Relaxed structures from a DFT study of Ta(HF)(NH)F2 adsorbed on N-terminated ε-TaN(10-11)

They can include metastable forms and reference structures, such as a clean host or a free molecule. Learned potentials proposed many of the starting structures, and made any amorphous part.

A slab (F3H2N49Ta49), relaxed in rev-vdW-DF2 with the first 56 atoms held:
103
Lattice="10.7408 0 0 0 10.4199 0 0 0 25" pbc="T T F"
N 3.712 1.023 6
N 9.083 3.628 6
N 3.712 6.233 6
N 9.083 8.838 6
Ta 5.541 0 6.553
Ta 0.17 2.605 6.553
Ta 5.541 5.21 6.553
Ta 0.17 7.815 6.553
Ta 2.224 0 6.961
N 7.594 0.559 6.961
Ta 7.594 2.605 6.961
N 2.224 3.164 6.961
Ta 2.224 5.21 6.961
N 7.594 5.769 6.961
Ta 7.594 7.815 6.961
N 2.224 8.374 6.961
Ta 9.648 0 7.369
Ta 4.277 2.605 7.369
Ta 9.648 5.21 7.369
Ta 4.277 7.815 7.369
N 0.735 1.023 7.922
N 6.106 3.628 7.922
N 0.735 6.233 7.922
N 6.106 8.838 7.922
N 5.292 1.023 8.447
N 10.662 3.628 8.447
N 5.292 6.233 8.447
N 10.662 8.838 8.447
Ta 7.12 0 9
Ta 1.75 2.605 9
Ta 7.12 5.21 9
Ta 1.75 7.815 9
Ta 3.803 0 9.408
N 9.174 0.559 9.408
Ta 9.174 2.605 9.408
N 3.803 3.164 9.408
Ta 3.803 5.21 9.408
N 9.174 5.769 9.408
Ta 9.174 7.815 9.408
N 3.803 8.374 9.408
Ta 0.486 0 9.816
Ta 5.857 2.605 9.816
Ta 0.486 5.21 9.816
Ta 5.857 7.815 9.816
N 2.315 1.023 10.369
N 7.685 3.628 10.369
N 2.315 6.233 10.369
N 7.685 8.838 10.369
N 6.872 1.023 10.894
N 1.501 3.628 10.894
N 6.872 6.233 10.894
N 1.501 8.838 10.894
Ta 8.7 0 11.447
Ta 3.33 2.605 11.447
Ta 8.7 5.21 11.447
Ta 3.33 7.815 11.447
Ta 5.4 5.184 11.849
N 0.006 0.559 11.852
Ta 0.021 2.597 11.858
N 5.389 3.143 11.863
N 0.016 5.766 11.851
Ta 0.025 7.805 11.858
N 5.378 8.366 11.852
Ta 5.38 10.409 11.859
Ta 7.449 2.611 12.277
Ta 2.078 5.213 12.258
Ta 7.427 7.81 12.264
Ta 2.059 10.413 12.28
N 3.882 1.011 12.825
N 9.277 3.626 12.807
N 3.921 6.223 12.785
N 9.258 8.826 12.786
N 3.063 3.617 13.319
N 8.42 6.221 13.329
N 3.066 8.823 13.331
N 8.386 0.995 13.372
Ta 4.998 2.595 13.938
Ta 10.346 5.237 13.925
Ta 4.966 7.812 13.935
Ta 10.257 10.404 13.889
Ta 1.517 2.665 14.25
N 7.023 3.194 14.331
Ta 6.881 5.208 14.272
N 1.662 5.784 14.313
Ta 1.559 7.794 14.273
N 6.995 8.36 14.337
Ta 6.828 10.378 14.257
N 1.556 0.618 14.352
Ta 3.731 5.247 14.597
Ta 9.086 7.826 14.588
Ta 9.107 2.645 14.654
Ta 3.669 10.398 14.699
N 5.387 0.962 15.146
N 0.051 3.648 15.124
N 5.386 6.169 15.164
N 0.026 8.788 15.3
N 10.06 1.023 15.801
Ta 0.993 10.223 16.274
H 9.356 0.721 16.498
H 2.743 8.282 16.518
F 2.946 0.433 16.655
F 2.181 8.383 17.337
F 0.434 10.283 18.096

A slab (F3H2N49Ta49), relaxed in rev-vdW-DF2 with the first 56 atoms held:
103
Lattice="10.7408 0 0 0 10.4199 0 0 0 25" pbc="T T F"
N 3.712 1.023 6
N 9.083 3.628 6
N 3.712 6.233 6
N 9.083 8.838 6
Ta 5.541 0 6.553
Ta 0.17 2.605 6.553
Ta 5.541 5.21 6.553
Ta 0.17 7.815 6.553
Ta 2.224 0 6.961
N 7.594 0.559 6.961
Ta 7.594 2.605 6.961
N 2.224 3.164 6.961
Ta 2.224 5.21 6.961
N 7.594 5.769 6.961
Ta 7.594 7.815 6.961
N 2.224 8.374 6.961
Ta 9.648 0 7.369
Ta 4.277 2.605 7.369
Ta 9.648 5.21 7.369
Ta 4.277 7.815 7.369
N 0.735 1.023 7.922
N 6.106 3.628 7.922
N 0.735 6.233 7.922
N 6.106 8.838 7.922
N 5.292 1.023 8.447
N 10.662 3.628 8.447
N 5.292 6.233 8.447
N 10.662 8.838 8.447
Ta 7.12 0 9
Ta 1.75 2.605 9
Ta 7.12 5.21 9
Ta 1.75 7.815 9
Ta 3.803 0 9.408
N 9.174 0.559 9.408
Ta 9.174 2.605 9.408
N 3.803 3.164 9.408
Ta 3.803 5.21 9.408
N 9.174 5.769 9.408
Ta 9.174 7.815 9.408
N 3.803 8.374 9.408
Ta 0.486 0 9.816
Ta 5.857 2.605 9.816
Ta 0.486 5.21 9.816
Ta 5.857 7.815 9.816
N 2.315 1.023 10.369
N 7.685 3.628 10.369
N 2.315 6.233 10.369
N 7.685 8.838 10.369
N 6.872 1.023 10.894
N 1.501 3.628 10.894
N 6.872 6.233 10.894
N 1.501 8.838 10.894
Ta 8.7 0 11.447
Ta 3.33 2.605 11.447
Ta 8.7 5.21 11.447
Ta 3.33 7.815 11.447
N 0.011 0.574 11.844
Ta 5.399 5.182 11.849
N 5.377 8.361 11.846
Ta 0.028 2.61 11.884
N 5.384 3.143 11.86
N 0.018 5.767 11.855
Ta 0.026 7.809 11.858
Ta 5.383 10.405 11.851
Ta 7.442 2.616 12.275
Ta 2.074 5.212 12.266
Ta 7.431 7.81 12.262
Ta 2.064 10.412 12.277
N 3.893 1.008 12.808
N 9.277 3.635 12.836
N 3.92 6.22 12.783
N 9.266 8.834 12.789
N 3.051 3.605 13.326
N 8.416 6.23 13.326
N 3.061 8.805 13.348
N 8.387 1.002 13.365
Ta 10.259 0.007 13.867
Ta 4.974 2.584 13.936
Ta 10.322 5.291 13.913
Ta 4.986 7.798 13.92
Ta 6.832 10.372 14.241
N 1.59 0.563 14.296
Ta 1.606 2.626 14.331
N 7 3.174 14.336
Ta 6.893 5.197 14.277
N 1.654 5.809 14.329
Ta 1.527 7.816 14.304
N 7.004 8.36 14.336
Ta 3.733 5.25 14.598
Ta 9.095 7.853 14.595
Ta 9.034 2.625 14.652
Ta 3.71 10.378 14.692
N 5.395 0.955 15.141
N 0.034 3.697 15.2
N 5.394 6.162 15.16
N 0.011 8.861 15.299
N 9.901 0.999 15.798
H 9.139 0.463 16.246
H 0.171 3.868 16.207
Ta 1.003 10.39 16.267
F 1.531 1.981 16.474
F 3.084 0.031 16.677
F 0.734 9.71 18.013

A slab (F3H2N49Ta49), relaxed in rev-vdW-DF2 with the first 56 atoms held:
103
Lattice="10.7408 0 0 0 10.4199 0 0 0 25" pbc="T T F"
N 3.712 1.023 6
N 9.083 3.628 6
N 3.712 6.233 6
N 9.083 8.838 6
Ta 5.541 0 6.553
Ta 0.17 2.605 6.553
Ta 5.541 5.21 6.553
Ta 0.17 7.815 6.553
Ta 2.224 0 6.961
N 7.594 0.559 6.961
Ta 7.594 2.605 6.961
N 2.224 3.164 6.961
Ta 2.224 5.21 6.961
N 7.594 5.769 6.961
Ta 7.594 7.815 6.961
N 2.224 8.374 6.961
Ta 9.648 0 7.369
Ta 4.277 2.605 7.369
Ta 9.648 5.21 7.369
Ta 4.277 7.815 7.369
N 0.735 1.023 7.922
N 6.106 3.628 7.922
N 0.735 6.233 7.922
N 6.106 8.838 7.922
N 5.292 1.023 8.447
N 10.662 3.628 8.447
N 5.292 6.233 8.447
N 10.662 8.838 8.447
Ta 7.12 0 9
Ta 1.75 2.605 9
Ta 7.12 5.21 9
Ta 1.75 7.815 9
Ta 3.803 0 9.408
N 9.174 0.559 9.408
Ta 9.174 2.605 9.408
N 3.803 3.164 9.408
Ta 3.803 5.21 9.408
N 9.174 5.769 9.408
Ta 9.174 7.815 9.408
N 3.803 8.374 9.408
Ta 0.486 0 9.816
Ta 5.857 2.605 9.816
Ta 0.486 5.21 9.816
Ta 5.857 7.815 9.816
N 2.315 1.023 10.369
N 7.685 3.628 10.369
N 2.315 6.233 10.369
N 7.685 8.838 10.369
N 6.872 1.023 10.894
N 1.501 3.628 10.894
N 6.872 6.233 10.894
N 1.501 8.838 10.894
Ta 8.7 0 11.447
Ta 3.33 2.605 11.447
Ta 8.7 5.21 11.447
Ta 3.33 7.815 11.447
Ta 5.401 5.183 11.849
N 5.378 8.368 11.847
N 0.007 0.558 11.853
Ta 0.022 2.595 11.859
N 5.389 3.142 11.864
N 0.017 5.767 11.852
Ta 0.026 7.807 11.863
Ta 5.378 10.41 11.859
Ta 7.449 2.612 12.276
Ta 2.081 5.214 12.26
Ta 7.426 7.809 12.261
Ta 2.061 10.409 12.28
N 3.881 1.009 12.826
N 9.278 3.626 12.806
N 3.923 6.224 12.785
N 9.253 8.827 12.784
N 3.061 3.616 13.318
N 8.421 6.218 13.33
N 3.061 8.816 13.342
N 8.387 0.997 13.37
Ta 4.995 2.595 13.942
Ta 10.349 5.238 13.926
Ta 4.977 7.811 13.925
Ta 10.254 10.404 13.889
Ta 1.519 2.667 14.255
N 7.023 3.192 14.333
Ta 6.882 5.206 14.272
N 1.669 5.797 14.316
Ta 1.539 7.802 14.28
N 6.995 8.362 14.334
Ta 6.83 10.38 14.253
N 1.561 0.618 14.36
Ta 3.74 5.242 14.596
Ta 9.08 7.826 14.585
Ta 9.107 2.647 14.652
Ta 3.678 10.392 14.703
N 5.39 0.961 15.149
N 0.053 3.651 15.125
N 5.385 6.174 15.164
N 0.003 8.793 15.321
N 10.055 1.023 15.799
Ta 1.003 10.231 16.24
H 9.354 0.704 16.49
F 2.979 0.338 16.678
F 1.767 8.461 17.697
F 0.527 10.405 18.172
H 1.337 9.031 18.36

A slab (F3H2N49Ta49), relaxed in rev-vdW-DF2 with the first 56 atoms held:
103
Lattice="10.7408 0 0 0 10.4199 0 0 0 25" pbc="T T F"
N 3.712 1.023 6
N 9.083 3.628 6
N 3.712 6.233 6
N 9.083 8.838 6
Ta 5.541 0 6.553
Ta 0.17 2.605 6.553
Ta 5.541 5.21 6.553
Ta 0.17 7.815 6.553
Ta 2.224 0 6.961
N 7.594 0.559 6.961
Ta 7.594 2.605 6.961
N 2.224 3.164 6.961
Ta 2.224 5.21 6.961
N 7.594 5.769 6.961
Ta 7.594 7.815 6.961
N 2.224 8.374 6.961
Ta 9.648 0 7.369
Ta 4.277 2.605 7.369
Ta 9.648 5.21 7.369
Ta 4.277 7.815 7.369
N 0.735 1.023 7.922
N 6.106 3.628 7.922
N 0.735 6.233 7.922
N 6.106 8.838 7.922
N 5.292 1.023 8.447
N 10.662 3.628 8.447
N 5.292 6.233 8.447
N 10.662 8.838 8.447
Ta 7.12 0 9
Ta 1.75 2.605 9
Ta 7.12 5.21 9
Ta 1.75 7.815 9
Ta 3.803 0 9.408
N 9.174 0.559 9.408
Ta 9.174 2.605 9.408
N 3.803 3.164 9.408
Ta 3.803 5.21 9.408
N 9.174 5.769 9.408
Ta 9.174 7.815 9.408
N 3.803 8.374 9.408
Ta 0.486 0 9.816
Ta 5.857 2.605 9.816
Ta 0.486 5.21 9.816
Ta 5.857 7.815 9.816
N 2.315 1.023 10.369
N 7.685 3.628 10.369
N 2.315 6.233 10.369
N 7.685 8.838 10.369
N 6.872 1.023 10.894
N 1.501 3.628 10.894
N 6.872 6.233 10.894
N 1.501 8.838 10.894
Ta 8.7 0 11.447
Ta 3.33 2.605 11.447
Ta 8.7 5.21 11.447
Ta 3.33 7.815 11.447
N 5.378 3.156 11.848
N 0.007 5.772 11.848
Ta 5.401 10.392 11.85
N 0.017 0.556 11.854
Ta 0.026 2.596 11.86
Ta 5.379 5.199 11.858
Ta 0.021 7.808 11.855
N 5.389 8.352 11.865
Ta 2.081 0.006 12.26
Ta 7.428 2.598 12.262
Ta 2.058 5.203 12.283
Ta 7.448 7.822 12.277
N 3.923 1.014 12.786
N 9.257 3.617 12.784
N 3.883 6.22 12.825
N 9.276 8.834 12.807
N 8.422 1.007 13.331
N 3.057 3.603 13.346
N 3.064 8.83 13.312
N 8.387 6.207 13.371
Ta 10.349 0.024 13.928
Ta 4.978 2.6 13.925
Ta 10.258 5.198 13.88
Ta 4.989 7.804 13.944
Ta 6.83 5.169 14.25
N 1.667 0.59 14.317
Ta 1.532 2.594 14.291
N 6.998 3.152 14.334
N 1.56 5.833 14.348
Ta 1.529 7.876 14.253
N 7.02 8.4 14.334
Ta 6.882 10.414 14.273
Ta 3.739 0.027 14.596
Ta 9.083 2.62 14.586
Ta 3.687 5.172 14.696
Ta 9.104 7.85 14.657
N 5.387 6.167 15.149
N 0.053 8.847 15.123
N 5.385 0.963 15.163
N 0.003 3.594 15.31
N 10.002 6.195 15.809
Ta 0.981 5.033 16.277
H 9.241 5.79 16.383
F 3.046 5.404 16.706
F 1.423 6.989 17.699
H 2.368 6.916 17.754
F 0.819 4.237 18.002

A slab (F3H2N49Ta49), relaxed in rev-vdW-DF2 with the first 56 atoms held:
103
Lattice="10.7408 0 0 0 10.4199 0 0 0 25" pbc="T T F"
N 3.712 1.023 6
N 9.083 3.628 6
N 3.712 6.233 6
N 9.083 8.838 6
Ta 5.541 0 6.553
Ta 0.17 2.605 6.553
Ta 5.541 5.21 6.553
Ta 0.17 7.815 6.553
Ta 2.224 0 6.961
N 7.594 0.559 6.961
Ta 7.594 2.605 6.961
N 2.224 3.164 6.961
Ta 2.224 5.21 6.961
N 7.594 5.769 6.961
Ta 7.594 7.815 6.961
N 2.224 8.374 6.961
Ta 9.648 0 7.369
Ta 4.277 2.605 7.369
Ta 9.648 5.21 7.369
Ta 4.277 7.815 7.369
N 0.735 1.023 7.922
N 6.106 3.628 7.922
N 0.735 6.233 7.922
N 6.106 8.838 7.922
N 5.292 1.023 8.447
N 10.662 3.628 8.447
N 5.292 6.233 8.447
N 10.662 8.838 8.447
Ta 7.12 0 9
Ta 1.75 2.605 9
Ta 7.12 5.21 9
Ta 1.75 7.815 9
Ta 3.803 0 9.408
N 9.174 0.559 9.408
Ta 9.174 2.605 9.408
N 3.803 3.164 9.408
Ta 3.803 5.21 9.408
N 9.174 5.769 9.408
Ta 9.174 7.815 9.408
N 3.803 8.374 9.408
Ta 0.486 0 9.816
Ta 5.857 2.605 9.816
Ta 0.486 5.21 9.816
Ta 5.857 7.815 9.816
N 2.315 1.023 10.369
N 7.685 3.628 10.369
N 2.315 6.233 10.369
N 7.685 8.838 10.369
N 6.872 1.023 10.894
N 1.501 3.628 10.894
N 6.872 6.233 10.894
N 1.501 8.838 10.894
Ta 8.7 0 11.447
Ta 3.33 2.605 11.447
Ta 8.7 5.21 11.447
Ta 3.33 7.815 11.447
Ta 0.018 2.598 11.848
N 5.39 8.388 11.809
Ta 5.381 0.001 11.862
N 0.016 0.556 11.862
N 5.381 3.153 11.869
Ta 5.397 5.193 11.86
N 0.01 5.771 11.858
Ta 0.02 7.81 11.852
Ta 2.071 0.008 12.275
Ta 7.433 2.602 12.266
Ta 2.065 5.21 12.268
Ta 7.447 7.807 12.258
N 3.883 1.029 12.82
N 9.269 3.625 12.79
N 3.909 6.217 12.807
N 9.284 8.84 12.795
N 8.407 1.002 13.338
N 8.401 6.192 13.347
N 3.065 8.802 13.322
N 3.048 3.617 13.364
Ta 4.993 7.81 13.848
Ta 4.969 2.587 13.949
Ta 10.327 5.242 13.93
Ta 10.351 0.022 13.95
N 1.611 0.623 14.294
Ta 1.474 2.62 14.263
N 6.987 3.199 14.319
Ta 6.844 5.211 14.298
N 1.604 5.817 14.295
N 7.017 8.396 14.297
Ta 6.864 10.407 14.268
Ta 1.552 7.832 14.376
Ta 9.083 2.65 14.595
Ta 3.646 5.243 14.643
Ta 9.113 7.851 14.598
Ta 3.685 10.321 14.669
N 5.352 0.924 15.16
N 10.726 3.599 15.158
N 10.714 8.818 15.191
N 5.392 6.271 15.297
N 2.769 8.892 16.061
Ta 4.257 7.58 16.468
F 3.185 5.846 16.673
H 2.143 9.239 16.807
F 5.531 8.707 17.395
F 5.444 6.408 18.319
H 5.936 7.213 18.437
